Relaxed structures: CaAg2SnS4

In CaAg2SnS4, one S atom in 16 was replaced by N, P or Cl. All runs used one cell of 32 atoms, in which the atoms and the lattice relaxed.

CaAg2SnS4 (I-42m), relaxed in HISS:
{"group": "I-42m", "cell": {"a": 6.118, "c": 10.987}, "sites": [["Ag", "4d", 0, 0.5, 0.25], ["Ca", "2a", 0, 0, 0], ["S", "8i", 0.2246, 0.2246, 0.625], ["Sn", "2b", 0, 0, 0.5]]}

N substituting for S in CaAg2SnS4 (I-42m), 1 in 16, spin-polarized, relaxed in r2SCAN:
32
Lattice="6.2844 -6.2844 0.033 -6.3278 -6.3278 0 6.2782 0.0496 -9.649" pbc="T T T"
Ca -0.193 -6.135 -9.166
Ca 6.275 -6.275 -8.893
S 4.283 -8.045 -8.16
S 1.833 -4.52 -8.192
S 8.045 -4.283 -8.16
S 4.52 -1.833 -8.192
Ag 6.202 -9.397 -7.313
Ag 9.397 -6.202 -7.313
Ag 2.818 -6.356 -6.788
Ag 6.356 -2.818 -6.788
S 4.985 -4.985 -6.394
S 5.065 -11.393 -6.316
S 7.581 -7.581 -6.263
N 1.386 -7.714 -5.866
Ca 3.049 -9.377 -5.645
Ca 3.136 -3.136 -5.426
Sn 0.127 -6.455 -4.847
Sn 6.254 -6.254 -4.757
S 1.471 -11.061 -3.732
S -1.51 -7.851 -3.732
S 4.733 -7.798 -3.732
S 1.523 -4.817 -3.732
Ag -3.159 -6.308 -2.507
Ag -0.02 -3.169 -2.507
Ag 0.026 -9.407 -2.38
Ag 3.08 -6.354 -2.38
S -1.565 -4.763 -1.169
S 4.557 -4.557 -1.197
S 1.548 -1.548 -1.205
S 1.675 -8.003 -1.002
Sn 3.047 -3.047 -0.094
Sn -3.053 -3.275 -0.043

N substituting for S in CaAg2SnS4 (I-42m), 1 in 16, spin-polarized, relaxed in PBEsol:
32
Lattice="6.2177 -6.2177 0.0164 -6.2686 -6.2686 0 6.2279 0.0407 -9.4873" pbc="T T T"
Ca -0.174 -6.094 -8.923
Ca 6.247 -6.247 -8.803
S 4.258 -7.954 -8.032
S 1.819 -4.453 -8.002
S 7.954 -4.258 -8.032
S 4.453 -1.819 -8.002
Ag 6.117 -9.31 -7.175
Ag 9.31 -6.117 -7.175
Ag 2.799 -6.323 -6.703
Ag 6.323 -2.799 -6.703
S 4.945 -4.945 -6.379
S 5.007 -11.275 -6.205
S 7.507 -7.507 -6.198
N 1.401 -7.67 -5.78
Ca 3.008 -9.277 -5.507
Ca 3.119 -3.119 -5.391
Sn 0.169 -6.438 -4.749
Sn 6.183 -6.183 -4.686
S 1.452 -10.94 -3.633
S -1.528 -7.798 -3.643
S 4.671 -7.721 -3.633
S 1.529 -4.741 -3.643
Ag -3.136 -6.26 -2.479
Ag -0.009 -3.132 -2.479
Ag -0.008 -9.332 -2.349
Ag 3.063 -6.26 -2.349
S -1.543 -4.726 -1.217
S 4.541 -4.541 -1.193
S 1.507 -1.507 -1.219
S 1.642 -7.911 -1.077
Sn -3.027 -3.241 -0.068
Sn 3.016 -3.016 -0.125

N substituting for S in CaAg2SnS4 (I-42m), 1 in 16, spin-polarized, relaxed in HISS (doubtful: it relaxed to a cell whose proportions differ from the given one's by over 8%):
32
Lattice="6.1536 -6.1536 0.0326 -6.167 -6.167 0 6.1351 0.0319 -10.3572" pbc="T T T"
Ca 6.101 -12.268 -10.322
Sn 3.117 -3.117 -10.315
Ca 6.109 -6.109 -9.867
S 1.7 -4.506 -8.995
S 4.506 -1.7 -8.995
S 4.242 -7.846 -8.804
S 7.846 -4.242 -8.804
Ag 6.142 -9.199 -7.809
Ag 9.199 -6.142 -7.809
Ag 2.757 -6.14 -7.374
Ag 6.14 -2.757 -7.374
S 4.829 -4.829 -6.659
S 4.868 -11.035 -6.589
S 7.555 -7.555 -6.507
N 1.271 -7.438 -6.35
Ca 2.954 -9.12 -5.965
Sn 0.061 -6.228 -5.226
Sn 6.158 -6.158 -5.179
Ca 3.121 -3.121 -5.247
S 1.455 -10.819 -4.058
S 4.652 -7.622 -4.058
S -1.352 -7.595 -3.896
S 1.428 -4.815 -3.896
Ag -3.07 -6.088 -2.699
Ag -0.079 -3.097 -2.699
Ag 0.109 -9.235 -2.548
Ag 3.068 -6.276 -2.548
S 1.672 -1.672 -1.379
S 4.435 -4.435 -1.3
S -1.603 -4.564 -1.22
S 1.658 -7.825 -1.064
Sn 3.034 -3.034 0.006

N substituting for S in CaAg2SnS4 (I-42m), 1 in 16, spin-polarized, relaxed in HSE06 (doubtful: it relaxed to a cell whose proportions differ from the given one's by over 8%):
32
Lattice="6.16 -6.16 0.0196 -6.1669 -6.1669 0 6.1485 0.0184 -10.4519" pbc="T T T"
Ca 6.123 -12.29 -10.409
Sn 3.148 -3.148 -10.408
Ca 6.162 -6.162 -10.008
S 1.707 -4.52 -9.055
S 4.52 -1.707 -9.055
S 4.264 -7.836 -8.897
S 7.836 -4.264 -8.897
Ag 6.138 -9.217 -7.897
Ag 9.217 -6.138 -7.897
Ag 2.756 -6.157 -7.421
Ag 6.157 -2.756 -7.421
S 4.875 -11.041 -6.663
S 4.816 -4.816 -6.727
S 7.56 -7.56 -6.602
N 1.297 -7.463 -6.428
Ca 2.966 -9.132 -5.994
Sn 0.084 -6.251 -5.286
Ca 3.111 -3.111 -5.309
Sn 6.163 -6.163 -5.241
S 1.474 -10.823 -4.097
S 4.656 -7.641 -4.097
S -1.357 -7.61 -3.932
S 1.443 -4.81 -3.932
Ag -3.065 -6.096 -2.726
Ag -0.071 -3.102 -2.726
Ag 0.104 -9.255 -2.588
Ag 3.089 -6.27 -2.588
S 1.659 -1.659 -1.399
S 4.45 -4.45 -1.313
S -1.578 -4.589 -1.24
S 1.681 -7.848 -1.117
Sn 3.033 -3.033 0.002

P substituting for S in CaAg2SnS4 (I-42m), 1 in 16, relaxed in r2SCAN:
32
Lattice="6.1915 -6.1915 -0.0351 -6.1276 -6.1276 0 6.1908 -0.0632 -10.7997" pbc="T T T"
Sn 3.159 -9.287 -10.806
Ca 0.084 -6.212 -10.747
S 4.577 -7.853 -9.489
S 7.853 -4.577 -9.489
S 1.755 -4.503 -9.38
S 4.503 -1.755 -9.38
Ag 6.202 -9.302 -8.146
Ag 9.302 -6.202 -8.146
Ag 3.095 -6.28 -8.045
Ag 6.28 -3.095 -8.045
S 4.857 -10.985 -6.802
P 1.606 -7.734 -6.794
S 7.574 -7.574 -6.825
S 4.786 -4.786 -6.834
Sn 0.133 -6.26 -5.493
Sn 6.191 -6.191 -5.433
Ca 3.08 -3.08 -5.444
Ca 3.29 -9.418 -5.196
S -1.383 -7.522 -4.052
S 1.395 -4.745 -4.052
S 1.379 -10.94 -3.98
S 4.812 -7.507 -3.98
Ag -0.042 -9.204 -2.731
Ag -3.066 -6.161 -2.741
Ag 3.076 -6.086 -2.731
Ag 0.033 -3.062 -2.741
S 1.75 -7.878 -1.47
S -1.699 -4.429 -1.44
S 1.694 -1.694 -1.37
S 4.512 -4.512 -1.336
Ca 0.035 -6.163 -0.194
Sn 3.121 -9.248 -0.043

P substituting for S in CaAg2SnS4 (I-42m), 1 in 16, relaxed in PBEsol:
32
Lattice="6.1269 -6.1269 -0.0493 -6.076 -6.076 0 6.1453 -0.0693 -10.623" pbc="T T T"
Sn 3.135 -9.211 -10.635
Ca 0.105 -6.181 -10.545
S 4.552 -7.774 -9.316
S 7.774 -4.552 -9.316
S 1.735 -4.47 -9.186
S 4.47 -1.735 -9.186
Ag 6.148 -9.212 -8.016
Ag 9.212 -6.148 -8.016
Ag 3.065 -6.232 -7.943
Ag 6.232 -3.065 -7.943
S 7.508 -7.508 -6.759
S 4.723 -4.723 -6.778
S 4.825 -10.901 -6.75
P 1.651 -7.727 -6.686
Sn 0.166 -6.242 -5.414
Sn 6.121 -6.121 -5.366
Ca 3.055 -3.055 -5.352
Ca 3.316 -9.392 -5.064
S -1.39 -7.451 -3.959
S 1.375 -4.686 -3.959
S 1.339 -10.815 -3.891
S 4.739 -7.415 -3.891
Ag -0.069 -9.111 -2.679
Ag -3.059 -6.093 -2.711
Ag 3.035 -6.007 -2.679
Ag 0.017 -3.017 -2.711
S 1.716 -7.792 -1.511
S -1.688 -4.387 -1.471
S 1.67 -1.67 -1.397
S 4.485 -4.485 -1.339
Ca 0.026 -6.102 -0.226
Sn 3.077 -9.153 -0.059

P substituting for S in CaAg2SnS4 (I-42m), 1 in 16, relaxed in HSE06:
32
Lattice="6.1519 -6.1519 -0.0268 -6.0664 -6.0664 0 6.132 -0.0655 -11.1465" pbc="T T T"
Sn 3.136 -9.202 -11.153
Ca 0.068 -6.134 -11.127
S 4.527 -7.801 -9.788
S 7.801 -4.527 -9.788
S 1.736 -4.462 -9.72
S 4.462 -1.735 -9.72
Ag 6.166 -9.225 -8.404
Ag 9.225 -6.166 -8.404
Ag 3.065 -6.2 -8.326
Ag 6.2 -3.065 -8.326
S 4.852 -10.918 -7.003
P 1.587 -7.654 -6.99
S 7.517 -7.517 -7.003
S 4.752 -4.752 -6.995
Sn 0.133 -6.199 -5.647
Sn 6.15 -6.15 -5.588
Ca 3.052 -3.052 -5.602
Ca 3.278 -9.344 -5.435
S -1.349 -7.46 -4.194
S 1.394 -4.718 -4.194
S 1.407 -10.85 -4.139
S 4.783 -7.474 -4.139
Ag 0.002 -9.133 -2.819
Ag -3.023 -6.104 -2.818
Ag 3.066 -6.068 -2.819
Ag 0.038 -3.044 -2.818
S 1.746 -7.812 -1.452
S 4.462 -4.462 -1.374
S -1.665 -4.401 -1.433
S 1.681 -1.681 -1.385
Ca 0.049 -6.115 -0.13
Sn 3.116 -9.183 -0.038

Cl substituting for S in CaAg2SnS4 (I-42m), 1 in 16, relaxed in r2SCAN:
32
Lattice="6.5904 -6.5904 0.035 -6.4213 -6.4213 0 6.4746 -0.0532 -9.1166" pbc="T T T"
Sn 3.346 -9.767 -8.989
Sn 3.256 -3.256 -8.846
S 4.925 -8.172 -8.129
S 8.172 -4.925 -8.129
S 1.692 -4.819 -7.819
S 4.819 -1.692 -7.819
Ag 3.486 -6.428 -7.012
Ag 6.428 -3.486 -7.012
Ag 6.48 -9.718 -6.729
Ag 9.718 -6.48 -6.729
S 4.797 -11.218 -5.55
S 8.122 -8.122 -5.556
Cl 2.091 -8.512 -5.542
S 5.044 -5.044 -5.501
Sn -0.064 -6.357 -5.146
Sn 6.594 -6.594 -4.52
Ca 3.283 -3.283 -3.822
Ca 3.403 -9.825 -3.605
S -1.181 -7.77 -3.395
S 1.349 -5.24 -3.395
S 1.459 -11.726 -2.932
S 5.304 -7.88 -2.932
Ag -3.059 -6.502 -2.352
Ag 0.081 -3.362 -2.352
Ag 0.085 -9.643 -2.347
Ag 3.222 -6.506 -2.347
S 4.634 -4.634 -1.37
S 1.963 -1.963 -1.408
S 2.05 -8.472 -1.235
S -1.875 -4.547 -1.248
Ca 0.088 -6.51 -0.933
Ca 6.586 -6.586 -0.604

Cl substituting for S in CaAg2SnS4 (I-42m), 1 in 16, relaxed in PBEsol:
32
Lattice="6.4911 -6.4911 0.0317 -6.3422 -6.3422 0 6.3877 -0.0455 -8.9721" pbc="T T T"
Sn 3.288 -9.63 -8.824
Sn 3.21 -3.21 -8.621
S 4.875 -8.026 -7.991
S 8.026 -4.875 -7.991
S 1.61 -4.801 -7.61
S 4.801 -1.61 -7.61
Ag 3.448 -6.325 -6.912
Ag 6.325 -3.448 -6.912
Ag 6.367 -9.556 -6.607
Ag 9.556 -6.367 -6.607
S 4.685 -11.027 -5.495
Cl 2.037 -8.379 -5.513
S 8.031 -8.031 -5.496
S 4.952 -4.952 -5.436
Sn -0.057 -6.285 -5.189
Sn 6.503 -6.503 -4.459
Ca 3.244 -3.244 -3.741
Ca 3.326 -9.668 -3.549
S -1.16 -7.67 -3.381
S 1.328 -5.183 -3.381
S 1.433 -11.559 -2.855
S 5.217 -7.775 -2.855
Ag 0.074 -9.499 -2.297
Ag -2.998 -6.417 -2.328
Ag 3.157 -6.417 -2.297
Ag 0.075 -3.344 -2.328
S 4.578 -4.578 -1.368
S 1.931 -1.931 -1.426
S 2.007 -8.35 -1.207
S -1.858 -4.484 -1.23
Ca 0.073 -6.416 -0.97
Ca 6.498 -6.498 -0.561
